Relaxed surfaces of Cr3AlC2 (P63/mmc)

Miller indices refer to the conventional cell with roughly a = 2.9 Å, c = 17.4 Å. A slab's termination, or an adsorbate's site, needn't be the most stable one. Unless it was free, the lattice is the bulk crystal's, which may come from another functional.

A (0001) slab (2 Al, 4 C and 6 Cr atoms, net moment 3.6 μB), relaxed in RPBE with the first 9 atoms held:
12
Lattice="2.901 0 0 -1.4505 2.5123 0 0 0 29.6309" pbc="T T F"
Cr 0 1.675 5.962
C 1.45 0.837 6.857
Cr 0 0 8.138
C 0 1.675 9.334
Cr 1.45 0.837 10.335
Al 0 0 12.489
Cr 1.45 0.837 14.642
C 0 1.675 15.643
Cr 0 0 16.865
C 1.45 0.837 18.093
Cr 0 1.675 19.097
Al 0 0 21.287

A (0001) slab with H added as an adsorbate (6 Al, 12 C, 18 Cr and 1 H atoms, net moment 10.2 μB), relaxed in RPBE with the first 27 atoms held:
37
Lattice="0 5.0246 0 -4.3515 2.5123 0 0 0 29.6309" pbc="T T F"
Al 0 0 5.849
Al -1.45 2.512 5.849
Al -2.901 5.025 5.849
Cr -2.901 1.675 8.038
Cr 0 1.675 8.038
Cr -1.45 4.187 8.038
C -1.45 0.837 9.044
C -2.901 3.35 9.044
C 0 3.35 9.044
Cr 0 0 10.266
Cr -1.45 2.512 10.266
Cr -2.901 5.025 10.266
C -2.901 1.675 11.488
C 0 1.675 11.488
C -1.45 4.187 11.488
Cr -1.45 0.837 12.489
Cr -2.901 3.35 12.489
Cr 0 3.35 12.489
Al 0 0 14.642
Al -1.45 2.512 14.642
Al -2.901 5.025 14.642
Cr -1.45 0.837 16.796
Cr -2.901 3.35 16.796
Cr 0 3.35 16.796
C -2.901 1.675 17.797
C 0 1.675 17.797
C -1.45 4.187 17.797
Cr 0 0 18.95
Cr -1.451 2.513 19.029
Cr -2.901 5.025 19.029
C -1.469 0.848 20.266
C 0 3.33 20.266
C -2.884 3.36 20.266
Cr 0 1.611 21.192
Cr -2.957 1.707 21.191
Cr -1.395 4.219 21.192
H -0.001 0.001 22.265

A (0001) slab with H added as an adsorbate (6 Al, 12 C, 18 Cr and 1 H atoms, net moment 11 μB), relaxed in RPBE with the first 27 atoms held:
37
Lattice="0 5.0246 0 -4.3515 2.5123 0 0 0 29.6309" pbc="T T F"
Al 0 0 5.849
Al -1.45 2.512 5.849
Al -2.901 5.025 5.849
Cr -2.901 1.675 8.038
Cr 0 1.675 8.038
Cr -1.45 4.187 8.038
C -1.45 0.837 9.044
C -2.901 3.35 9.044
C 0 3.35 9.044
Cr 0 0 10.266
Cr -1.45 2.512 10.266
Cr -2.901 5.025 10.266
C -2.901 1.675 11.488
C 0 1.675 11.488
C -1.45 4.187 11.488
Cr -1.45 0.837 12.489
Cr -2.901 3.35 12.489
Cr 0 3.35 12.489
Al 0 0 14.642
Al -1.45 2.512 14.642
Al -2.901 5.025 14.642
Cr -1.45 0.837 16.796
Cr -2.901 3.35 16.796
Cr 0 3.35 16.796
C -2.901 1.675 17.797
C 0 1.675 17.797
C -1.45 4.187 17.797
Cr -4.313 2.49 19.008
Cr -1.45 2.557 19.008
Cr -2.939 5.003 19.008
C -1.45 0.837 20.114
C -2.901 3.35 20.346
C 0 3.35 20.346
Cr -2.828 1.633 21.205
Cr -0.073 1.633 21.205
Cr -1.45 4.272 21.205
H -1.45 0.837 22.366
